Relaxed structures from a DFT study of Ni(cyclo[CCHCHCHCH])(CH2CHCH2) adsorbed on Al/Ni-terminated NiAl(110) precovered with 12.8 Al per nm²

They can include metastable forms and reference structures, such as a clean host or a free molecule. Learned potentials proposed many of the starting structures, and made any amorphous part.

A slab (Al44C8H9Ni33), relaxed in rev-vdW-DF2 with the first 32 atoms held:
94
Lattice="9.9787 0 0 -3.3262 9.408 0 0 0 25" pbc="T T F"
Ni 0 0 6
Al 2.495 0 6
Ni 4.989 0 6
Al 7.484 0 6
Al -0.832 2.352 6
Ni 1.663 2.352 6
Al 4.158 2.352 6
Ni 6.652 2.352 6
Ni -1.663 4.704 6
Al 0.832 4.704 6
Ni 3.326 4.704 6
Al 5.821 4.704 6
Al -2.495 7.056 6
Ni 0 7.056 6
Al 2.495 7.056 6
Ni 4.989 7.056 6
Al 0.832 1.176 8.037
Ni 3.326 1.176 8.037
Al 5.821 1.176 8.037
Ni 8.316 1.176 8.037
Ni 0 3.528 8.037
Al 2.495 3.528 8.037
Ni 4.989 3.528 8.037
Al 7.484 3.528 8.037
Al -0.832 5.88 8.037
Ni 1.663 5.88 8.037
Al 4.158 5.88 8.037
Ni 6.653 5.88 8.037
Ni -1.663 8.232 8.037
Al 0.832 8.232 8.037
Ni 3.326 8.232 8.037
Al 5.821 8.232 8.037
Al 7.493 0.006 10.038
Al 9.145 2.344 10.032
Al 0.834 4.714 10.037
Al 5.813 4.692 10.046
Al 2.488 7.051 10.032
Al 2.496 0.001 10.052
Ni 4.996 0.014 10.09
Ni 6.65 2.349 10.084
Ni 1.675 2.362 10.09
Al 4.162 2.358 10.06
Ni 3.325 4.7 10.084
Ni 8.307 4.698 10.08
Ni 4.987 7.046 10.08
Al -2.493 7.058 10.056
Ni -0.009 7.059 10.084
Ni -3.32 9.401 10.084
Ni 8.376 1.146 12.02
Ni -0.006 3.53 11.999
Ni 1.616 5.927 12.02
Ni 3.331 8.226 11.999
Al 0.846 1.197 12.128
Ni 3.327 1.176 12.085
Ni 4.992 3.531 12.074
Al 7.478 3.511 12.143
Al -0.849 5.863 12.141
Al 4.145 5.868 12.143
Ni 6.636 5.856 12.058
Ni -1.651 8.248 12.062
Al 5.811 8.209 12.141
Al 0.847 8.252 12.128
Al 5.849 1.185 12.15
Al 2.495 3.557 12.151
Al 4.076 2.233 14.101
Al -0.844 2.517 14.092
Al 0.787 4.573 14.074
Al 5.89 4.799 14.141
Al 7.454 7.014 14.068
Al 2.655 7.097 14.092
Al 4.049 9.32 14.074
Al 2.533 0.055 14.171
Al 9.924 0.091 14.642
Al 0.104 7.035 14.642
Al 6.668 2.249 14.916
Al 3.226 4.681 14.914
C 6.697 5.942 15.649
Ni 4.955 3.475 15.921
H -1.39 4.822 16.195
H 5.005 7.348 16.194
C 7.842 5.562 16.478
C 5.954 6.893 16.477
H 5.291 1.587 17.627
C 5.83 2.539 17.581
H 3.079 3.139 17.635
C 3.79 3.97 17.594
C -2.193 6.247 17.683
C 6.617 7.07 17.683
H 6.9 2.478 17.797
H 3.37 4.954 17.816
C 5.163 3.757 17.881
H 5.779 4.633 18.112
H -1.466 6.174 18.491
H 6.303 7.731 18.49

A slab (Al44C8H9Ni33), relaxed in rev-vdW-DF2 with the first 32 atoms held:
94
Lattice="9.9787 0 0 -3.3262 9.408 0 0 0 25" pbc="T T F"
Ni 0 0 6
Al 2.495 0 6
Ni 4.989 0 6
Al 7.484 0 6
Al -0.832 2.352 6
Ni 1.663 2.352 6
Al 4.158 2.352 6
Ni 6.652 2.352 6
Ni -1.663 4.704 6
Al 0.832 4.704 6
Ni 3.326 4.704 6
Al 5.821 4.704 6
Al -2.495 7.056 6
Ni 0 7.056 6
Al 2.495 7.056 6
Ni 4.989 7.056 6
Al 0.832 1.176 8.037
Ni 3.326 1.176 8.037
Al 5.821 1.176 8.037
Ni 8.316 1.176 8.037
Ni 0 3.528 8.037
Al 2.495 3.528 8.037
Ni 4.989 3.528 8.037
Al 7.484 3.528 8.037
Al -0.832 5.88 8.037
Ni 1.663 5.88 8.037
Al 4.158 5.88 8.037
Ni 6.653 5.88 8.037
Ni -1.663 8.232 8.037
Al 0.832 8.232 8.037
Ni 3.326 8.232 8.037
Al 5.821 8.232 8.037
Al 4.141 2.345 10.017
Ni 6.622 2.382 10.043
Al 0.835 4.704 10.03
Ni 3.344 4.711 10.033
Al 5.831 4.72 10.038
Al 2.495 7.059 10.031
Ni -3.291 9.372 10.024
Ni 5.025 0.012 10.089
Al 7.515 0.041 10.104
Ni 1.625 2.323 10.073
Al 9.117 2.317 10.115
Ni 8.321 4.665 10.131
Al -2.473 7.039 10.066
Ni 0.017 7.045 10.106
Ni 4.995 7.095 10.07
Al -0.81 9.388 10.06
Ni 3.359 1.195 12.048
Al 2.509 3.525 12.042
Ni 4.973 3.505 11.974
Ni 1.666 5.894 12.027
Ni 3.304 8.185 12.038
Al 0.792 1.129 12.057
Al 5.879 1.181 12.111
Ni 0.035 3.607 12.061
Al 4.159 5.849 12.091
Ni 6.631 5.871 12.068
Ni -1.638 8.215 12.077
Al 5.787 8.257 12.113
Al 7.512 3.485 12.183
Al -0.845 5.882 12.178
Al 0.84 8.269 12.175
Ni 8.357 1.186 12.978
Al 4.111 2.43 14.104
Al 5.801 4.697 14.084
Al 1.144 4.753 14.122
Al 2.581 6.919 14.134
Al 2.442 0.287 14.155
Al -0.168 2.572 14.166
Al 7.336 6.932 14.166
Al 3.672 9.158 14.271
Al 6.834 2.331 14.659
Al -0.08 7.19 14.657
Al 6.396 9.32 14.662
Ni 1.954 2.675 15.442
Al 3.5 4.75 15.444
H -1.085 4.091 16.132
C 0.134 2.206 16.199
C -1.035 3.02 16.35
C -0.268 0.897 16.717
H 0.441 0.115 17.008
C 7.878 2.258 16.951
H 4.064 1.771 17.061
C 8.379 0.971 17.207
C 3.018 2.038 17.234
H 6.951 2.668 17.356
C 2.683 3.353 17.538
C 3.598 4.498 17.46
H 2.369 1.222 17.553
H 7.838 0.164 17.701
H 4.641 4.26 17.714
H 1.67 3.549 17.905
H 3.252 5.383 18.005

A slab (Al44C8H9Ni33), relaxed in rev-vdW-DF2 with the first 32 atoms held:
94
Lattice="9.9787 0 0 -3.3262 9.408 0 0 0 25" pbc="T T F"
Ni 0 0 6
Al 2.495 0 6
Ni 4.989 0 6
Al 7.484 0 6
Al -0.832 2.352 6
Ni 1.663 2.352 6
Al 4.158 2.352 6
Ni 6.652 2.352 6
Ni -1.663 4.704 6
Al 0.832 4.704 6
Ni 3.326 4.704 6
Al 5.821 4.704 6
Al -2.495 7.056 6
Ni 0 7.056 6
Al 2.495 7.056 6
Ni 4.989 7.056 6
Al 0.832 1.176 8.037
Ni 3.326 1.176 8.037
Al 5.821 1.176 8.037
Ni 8.316 1.176 8.037
Ni 0 3.528 8.037
Al 2.495 3.528 8.037
Ni 4.989 3.528 8.037
Al 7.484 3.528 8.037
Al -0.832 5.88 8.037
Ni 1.663 5.88 8.037
Al 4.158 5.88 8.037
Ni 6.653 5.88 8.037
Ni -1.663 8.232 8.037
Al 0.832 8.232 8.037
Ni 3.326 8.232 8.037
Al 5.821 8.232 8.037
Al 4.166 2.358 10.037
Al 5.818 4.697 10.032
Al 2.486 7.045 10.045
Al -2.493 7.066 10.038
Al -0.839 9.403 10.032
Al 7.485 0.003 10.056
Ni 9.969 0.004 10.084
Ni 6.658 2.345 10.084
Al -0.831 2.353 10.053
Ni 1.668 2.366 10.09
Ni -1.652 4.715 10.09
Al 0.835 4.71 10.06
Ni 3.323 4.702 10.084
Ni -0.002 7.053 10.084
Ni 4.98 7.05 10.08
Ni 1.659 9.399 10.08
Ni 3.329 1.171 11.998
Ni 5.048 3.5 12.019
Ni 6.644 5.882 11.999
Ni -1.713 8.279 12.02
Al 0.846 1.197 12.128
Al 5.81 1.153 12.141
Ni 8.325 1.192 12.063
Ni -0.001 3.529 12.085
Al 7.497 3.55 12.128
Al -0.833 5.911 12.15
Ni 1.665 5.883 12.073
Al 4.15 5.864 12.144
Al 0.817 8.221 12.143
Ni 3.308 8.209 12.058
Al 5.801 8.215 12.141
Al 2.521 3.538 12.151
Al 2.654 0.044 14.091
Al 4.049 2.267 14.073
Al 0.744 4.591 14.1
Al 5.805 4.867 14.092
Al 7.436 6.923 14.075
Al 2.556 7.153 14.139
Al 4.127 9.363 14.069
Al -0.793 2.407 14.171
Al 6.598 2.442 14.642
Al -3.223 9.387 14.641
Al 3.334 4.603 14.91
Al -0.107 7.039 14.923
C 3.363 8.292 15.648
Ni 1.621 5.831 15.921
H 5.005 0.301 16.186
H 5.247 7.162 16.201
C 4.503 7.906 16.481
C 2.624 9.249 16.473
C 2.434 4.904 17.619
H -0.307 5.556 17.604
C 0.421 6.372 17.554
C 6.611 0.016 17.68
H 1.876 3.963 17.651
C 4.448 8.593 17.685
H 0.016 7.367 17.761
H 3.498 4.824 17.856
C 1.785 6.136 17.881
H 2.411 7.004 18.115
H 6.3 0.681 18.485
H 5.173 8.517 18.495

A slab (Al44C8H9Ni33), relaxed in rev-vdW-DF2 with the first 32 atoms held:
94
Lattice="9.9787 0 0 -3.3262 9.408 0 0 0 25" pbc="T T F"
Ni 0 0 6
Al 2.495 0 6
Ni 4.989 0 6
Al 7.484 0 6
Al -0.832 2.352 6
Ni 1.663 2.352 6
Al 4.158 2.352 6
Ni 6.652 2.352 6
Ni -1.663 4.704 6
Al 0.832 4.704 6
Ni 3.326 4.704 6
Al 5.821 4.704 6
Al -2.495 7.056 6
Ni 0 7.056 6
Al 2.495 7.056 6
Ni 4.989 7.056 6
Al 0.832 1.176 8.037
Ni 3.326 1.176 8.037
Al 5.821 1.176 8.037
Ni 8.316 1.176 8.037
Ni 0 3.528 8.037
Al 2.495 3.528 8.037
Ni 4.989 3.528 8.037
Al 7.484 3.528 8.037
Al -0.832 5.88 8.037
Ni 1.663 5.88 8.037
Al 4.158 5.88 8.037
Ni 6.653 5.88 8.037
Ni -1.663 8.232 8.037
Al 0.832 8.232 8.037
Ni 3.326 8.232 8.037
Al 5.821 8.232 8.037
Al -0.814 2.346 10.048
Ni 3.301 4.729 10.008
Al 7.488 7.039 10.047
Ni -3.321 9.405 10.018
Al -0.839 9.388 10.019
Al 4.163 9.396 10.046
Ni 4.979 0.022 10.074
Ni 6.699 2.327 10.054
Ni 1.696 2.364 10.066
Al 4.192 2.391 10.097
Al 0.83 4.71 10.074
Al 5.805 4.659 10.143
Ni 8.306 4.688 10.079
Ni 4.991 7.016 10.058
Ni 0.001 7.055 10.098
Al 2.491 7.064 10.074
Ni 3.272 1.11 11.997
Ni -1.59 8.176 12.036
Al 5.841 8.266 12.023
Al 0.808 1.138 12.063
Al 5.766 1.181 12.088
Ni 8.272 1.201 12.058
Ni 0.024 3.481 12.079
Al 2.562 3.515 12.085
Al 7.501 3.561 12.121
Ni 1.706 5.854 12.095
Al 4.192 5.873 12.103
Ni 6.703 5.925 12.104
Ni 3.37 8.247 12.084
Al -0.804 5.839 12.153
Al 0.877 8.224 12.154
Ni 5.092 3.643 12.911
Al 2.311 0.076 14.107
Al -0.62 2.275 14.14
Al 7.288 7.379 14.102
Al 4.389 9.203 14.147
Al 3.851 2.073 14.182
Al 0.777 4.572 14.153
Al 2.591 7.187 14.168
Al 6.583 2.294 14.346
Al 6.158 5.101 14.389
Al 3.394 4.697 14.531
Al -0.012 7.038 14.633
Al 0.082 0.113 15.617
Ni 7.981 1.408 15.927
H 7.834 4.74 16.24
C 6.844 4.277 16.322
C 6.639 2.832 16.373
C 5.331 2.666 16.907
C 5.687 4.923 16.894
H 4.836 1.703 17.05
H 5.59 5.989 17.102
C 4.758 3.921 17.222
H 4.126 8.583 17.463
C -3.178 9.329 17.629
C 7.613 0.231 17.699
H 3.778 4.084 17.672
C 8.903 0.707 17.874
H 6.718 8.271 17.915
H 1.056 0.365 18.055
H 6.764 0.773 18.11
H 9.027 1.728 18.256

A slab (Al44C8H9Ni33), relaxed in rev-vdW-DF2 with the first 32 atoms held:
94
Lattice="9.9787 0 0 -3.3262 9.408 0 0 0 25" pbc="T T F"
Ni 0 0 6
Al 2.495 0 6
Ni 4.989 0 6
Al 7.484 0 6
Al -0.832 2.352 6
Ni 1.663 2.352 6
Al 4.158 2.352 6
Ni 6.652 2.352 6
Ni -1.663 4.704 6
Al 0.832 4.704 6
Ni 3.326 4.704 6
Al 5.821 4.704 6
Al -2.495 7.056 6
Ni 0 7.056 6
Al 2.495 7.056 6
Ni 4.989 7.056 6
Al 0.832 1.176 8.037
Ni 3.326 1.176 8.037
Al 5.821 1.176 8.037
Ni 8.316 1.176 8.037
Ni 0 3.528 8.037
Al 2.495 3.528 8.037
Ni 4.989 3.528 8.037
Al 7.484 3.528 8.037
Al -0.832 5.88 8.037
Ni 1.663 5.88 8.037
Al 4.158 5.88 8.037
Ni 6.653 5.88 8.037
Ni -1.663 8.232 8.037
Al 0.832 8.232 8.037
Ni 3.326 8.232 8.037
Al 5.821 8.232 8.037
Al 4.166 2.357 10.033
Al 0.84 4.715 10.045
Al 5.819 4.694 10.038
Al -2.491 7.064 10.033
Al -0.84 9.402 10.038
Al 7.484 -0.001 10.054
Ni 9.973 0.007 10.084
Ni 6.662 2.349 10.084
Al 9.146 2.35 10.057
Ni 1.667 2.362 10.08
Ni -1.654 4.71 10.08
Ni 3.328 4.708 10.084
Ni 4.979 7.046 10.09
Ni 0.004 7.059 10.084
Al 2.491 7.05 10.059
Ni 1.658 9.394 10.09
Ni 3.323 1.182 11.999
Ni 5.041 3.482 12.021
Ni 6.661 5.878 11.999
Ni -1.723 8.264 12.021
Al 0.843 1.201 12.141
Al 5.807 1.156 12.128
Ni 8.306 1.161 12.067
Al 2.51 3.54 12.143
Al 7.505 3.546 12.141
Ni 0.018 3.552 12.059
Al -0.823 5.897 12.143
Ni 1.662 5.877 12.07
Ni 3.327 8.231 12.083
Al 5.808 8.211 12.128
Al 4.16 5.85 12.15
Al 0.804 8.223 12.151
Al 2.605 0.088 14.075
Al 3.999 2.311 14.091
Al -0.797 2.4 14.075
Al 0.771 4.613 14.136
Al 5.869 4.837 14.075
Al 7.5 6.893 14.092
Al 2.579 7.17 14.098
Al 4.118 9.351 14.171
Al 6.551 2.373 14.638
Al -3.272 9.319 14.639
Al 3.433 4.725 14.921
Al -0.011 7.161 14.916
C -0.033 3.477 15.652
Ni 1.702 5.931 15.92
H 1.658 2.071 16.198
H 8.059 4.606 16.2
C 0.715 2.534 16.485
C -1.17 3.871 16.487
C 2.9 5.443 17.572
H 3.618 6.269 17.602
C 0.87 6.889 17.592
H 1.416 7.838 17.616
C 0.063 2.374 17.698
C -1.104 3.201 17.699
H 3.316 4.457 17.797
H -0.196 6.959 17.825
C 1.533 5.669 17.884
H 0.915 4.798 18.131
H 0.382 1.722 18.511
H 8.155 3.286 18.513
